Relaxed structures: Pnnm PtO2(100) on Fdd2 Ba3P4(100)

4 cells of PtO2(100) on 1 of Ba3P4(100), with [001] along [001]; the film is strained by +0.7% and −2.0% in the plane and +0.7% along its normal. The learned potential PET-MAD placed the film on the substrate, for up to three pairs of terminations. DFT then relaxed up to 6 Å on each side of the interface, with the rest of the substrate held and the rest of the film rigid, and the same atoms of each slab alone.

The interface (18 Ba, 80 O, 24 P and 40 Pt atoms), relaxed in r2SCAN+rVV10:
162
Lattice="6.1838 0 0 3.0919 9.1085 0 0 0 60.48" pbc="T T F"
P 4.902 2.938 7.716
P 5.081 4.742 8.847
Ba 2.022 3.933 9.04
Ba 5.094 7.509 9.944
Ba 4.992 1.709 10.399
P 4.453 4.696 11.124
P 1.821 1.351 11.255
P 2.807 6.134 11.631
P 3.121 0.003 12.457
Ba 6.239 5.976 13.47
Ba 0.003 0 13.563
Ba 3.145 3.077 13.64
P 6.146 9.052 14.716
P 6.314 3.161 14.997
P 4.768 7.716 15.834
P 7.691 4.498 16.115
Ba 7.783 7.631 17.191
Ba 1.599 1.478 17.346
Ba 4.641 4.554 17.269
P 7.691 4.611 18.422
P 4.768 1.393 18.703
P 6.314 5.947 19.54
P 6.146 0.056 19.821
Ba 3.145 6.032 20.897
Ba 3.095 0 20.974
Ba 6.237 3.077 21.052
P 9.238 9.052 22.128
P 3.222 3.161 22.409
P 7.86 7.716 23.246
P 4.6 4.498 23.527
Ba 4.662 7.568 24.642
Ba 1.556 4.474 24.73
Ba 4.657 1.492 24.762
P 4.648 4.531 25.831
P 1.668 1.522 26.106
P 3.221 5.699 27.044
P 2.955 0.021 27.114
Ba 3.126 8.871 28.139
Ba 6.235 5.811 28.396
Ba 2.809 2.858 29.174
P 6.416 8.839 29.26
O 4.442 0.912 29.608
O 0.645 1.017 30.338
O 6.348 5.428 30.735
P 3.628 7.145 30.723
O 3.216 5.586 30.768
Pt 2.206 0.137 31.163
Pt 8.411 9.064 31.24
Pt 4.826 4.345 31.428
Pt 1.669 4.421 31.549
O 3.263 3.244 32.019
O 6.368 3.233 31.982
O 6.748 8.107 32.034
O 3.449 7.758 32.208
O 1.825 1.144 33.013
O 4.918 1.203 32.997
O 4.992 5.846 33.116
O 8.052 5.793 33.213
Pt 3.36 2.22 33.73
Pt 6.446 2.225 33.717
Pt 6.538 6.928 33.761
Pt 3.436 6.774 33.907
O 1.821 3.343 34.383
O 4.912 3.363 34.365
O 4.957 7.985 34.407
O 8.096 7.976 34.433
O 3.405 1.117 35.395
O 6.493 1.123 35.385
O 6.482 5.684 35.378
O 3.409 5.671 35.495
Pt 1.86 0.017 36.026
Pt 4.951 0.016 36.033
Pt 1.843 4.55 36.013
Pt 4.949 4.548 36.018
O 3.4 3.45 36.644
O 6.492 3.45 36.644
O 3.4 8.004 36.644
O 6.492 8.004 36.644
O 1.855 1.173 37.654
O 4.947 1.173 37.654
O 4.947 5.728 37.654
O 8.038 5.728 37.654
Pt 3.4 2.289 38.282
Pt 6.492 2.289 38.282
Pt 3.4 6.843 38.282
Pt 6.492 6.843 38.282
O 1.853 3.408 38.909
O 4.945 3.408 38.909
O 4.945 7.962 38.909
O 8.037 7.962 38.909
O 3.398 1.13 39.923
O 6.49 1.13 39.923
O 3.398 5.684 39.923
O 6.49 5.684 39.923
Pt 1.853 0.013 40.55
Pt 4.945 0.013 40.55
Pt 1.853 4.568 40.55
Pt 4.945 4.568 40.55
O 3.4 3.45 41.178
O 6.492 3.45 41.178
O 3.4 8.004 41.178
O 6.492 8.004 41.178
O 1.855 1.173 42.188
O 4.947 1.173 42.188
O 4.947 5.728 42.188
O 8.038 5.728 42.188
Pt 3.4 2.289 42.817
Pt 6.492 2.289 42.817
Pt 3.4 6.843 42.817
Pt 6.492 6.843 42.817
O 1.853 3.408 43.443
O 4.945 3.408 43.443
O 4.945 7.962 43.443
O 8.037 7.962 43.443
O 3.398 1.13 44.457
O 6.49 1.13 44.457
O 3.398 5.684 44.457
O 6.49 5.684 44.457
Pt 1.853 0.013 45.085
Pt 4.945 0.013 45.085
Pt 1.853 4.568 45.085
Pt 4.945 4.568 45.085
O 3.4 3.45 45.713
O 6.492 3.45 45.713
O 3.4 8.004 45.713
O 6.492 8.004 45.713
O 1.855 1.173 46.723
O 4.947 1.173 46.723
O 4.947 5.728 46.723
O 8.038 5.728 46.723
Pt 3.4 2.289 47.351
Pt 6.492 2.289 47.351
Pt 3.4 6.843 47.351
Pt 6.492 6.843 47.351
O 1.854 3.397 47.993
O 4.946 3.397 47.993
O 4.946 7.951 47.993
O 8.038 7.951 47.993
O 3.398 1.122 48.975
O 6.49 1.122 48.975
O 3.398 5.677 48.975
O 6.49 5.677 48.975
Pt 1.853 0.012 49.626
Pt 4.945 0.012 49.626
Pt 1.853 4.566 49.626
Pt 4.945 4.566 49.626
O 3.401 3.435 50.266
O 6.492 3.435 50.266
O 3.401 7.989 50.266
O 6.492 7.989 50.266
O 1.849 1.15 51.258
O 4.941 1.15 51.258
O 4.941 5.704 51.258
O 8.033 5.704 51.258
Pt 3.395 2.283 51.874
Pt 6.487 2.283 51.874
Pt 3.395 6.837 51.874
Pt 6.487 6.837 51.874
O 1.851 3.122 52.74
O 4.943 3.122 52.74
O 4.943 7.676 52.74
O 8.034 7.676 52.74

The strained slab of Pnnm PtO2(100) alone (80 O and 40 Pt atoms), relaxed in r2SCAN+rVV10:
120
Lattice="6.1838 0 0 3.0919 9.1085 0 0 0 35.84" pbc="T T F"
O 0.295 0.776 6.829
O 3.386 0.777 6.83
O 3.386 5.331 6.829
O 6.478 5.331 6.829
Pt 1.84 4.552 7.746
Pt 4.932 4.552 7.746
Pt 4.932 9.106 7.746
Pt 8.024 9.106 7.746
O 3.386 3.431 8.376
O 6.478 3.431 8.376
O 3.387 7.985 8.375
O 6.479 7.985 8.375
O 1.841 1.178 9.368
O 4.934 1.178 9.368
O 4.933 5.732 9.369
O 8.025 5.732 9.368
Pt 3.388 2.286 9.997
Pt 6.48 2.286 9.998
Pt 3.387 6.84 9.998
Pt 6.479 6.84 9.998
O 1.842 3.383 10.641
O 4.933 3.384 10.641
O 4.933 7.938 10.641
O 8.025 7.938 10.641
O 3.388 1.108 11.63
O 6.48 1.108 11.63
O 3.388 5.662 11.63
O 6.48 5.662 11.63
Pt 1.842 0.005 12.261
Pt 4.934 0.005 12.261
Pt 1.842 4.559 12.261
Pt 4.934 4.559 12.261
O 3.388 3.447 12.877
O 6.48 3.447 12.877
O 3.388 8.001 12.877
O 6.48 8.001 12.877
O 1.843 1.17 13.887
O 4.934 1.17 13.887
O 4.934 5.724 13.887
O 8.026 5.724 13.887
Pt 3.387 2.286 14.516
Pt 6.479 2.286 14.516
Pt 3.387 6.84 14.516
Pt 6.479 6.84 14.516
O 1.841 3.405 15.142
O 4.933 3.405 15.142
O 4.933 7.959 15.142
O 8.024 7.959 15.142
O 3.386 1.127 16.156
O 6.478 1.127 16.156
O 3.386 5.681 16.156
O 6.478 5.681 16.156
Pt 1.841 0.01 16.784
Pt 4.933 0.01 16.784
Pt 1.841 4.564 16.784
Pt 4.933 4.564 16.784
O 3.388 3.447 17.412
O 6.48 3.447 17.412
O 3.388 8.001 17.412
O 6.48 8.001 17.412
O 1.843 1.17 18.422
O 4.934 1.17 18.422
O 4.934 5.724 18.422
O 8.026 5.724 18.422
Pt 3.387 2.286 19.05
Pt 6.479 2.286 19.05
Pt 3.387 6.84 19.05
Pt 6.479 6.84 19.05
O 1.841 3.405 19.677
O 4.933 3.405 19.677
O 4.933 7.959 19.677
O 8.024 7.959 19.677
O 3.386 1.127 20.691
O 6.478 1.127 20.691
O 3.386 5.681 20.691
O 6.478 5.681 20.691
Pt 1.841 0.01 21.318
Pt 4.933 0.01 21.318
Pt 1.841 4.564 21.318
Pt 4.933 4.564 21.318
O 3.388 3.447 21.947
O 6.48 3.447 21.947
O 3.388 8.001 21.947
O 6.48 8.001 21.947
O 1.843 1.17 22.956
O 4.934 1.17 22.956
O 4.934 5.724 22.956
O 8.026 5.724 22.956
Pt 3.387 2.286 23.585
Pt 6.479 2.286 23.585
Pt 3.387 6.84 23.585
Pt 6.479 6.84 23.585
O 1.842 3.394 24.226
O 4.934 3.394 24.226
O 4.934 7.948 24.226
O 8.026 7.948 24.226
O 3.386 1.119 25.208
O 6.478 1.119 25.208
O 3.386 5.673 25.208
O 6.478 5.673 25.208
Pt 1.841 0.008 25.86
Pt 4.933 0.008 25.86
Pt 1.841 4.563 25.86
Pt 4.933 4.563 25.86
O 3.388 3.432 26.5
O 6.48 3.432 26.5
O 3.388 7.986 26.5
O 6.48 7.986 26.5
O 1.837 1.147 27.491
O 4.929 1.147 27.491
O 4.929 5.701 27.491
O 8.021 5.701 27.491
Pt 3.383 2.279 28.107
Pt 6.475 2.279 28.107
Pt 3.383 6.834 28.107
Pt 6.475 6.834 28.107
O 1.839 3.119 28.973
O 4.93 3.119 28.973
O 4.93 7.673 28.973
O 8.022 7.673 28.973
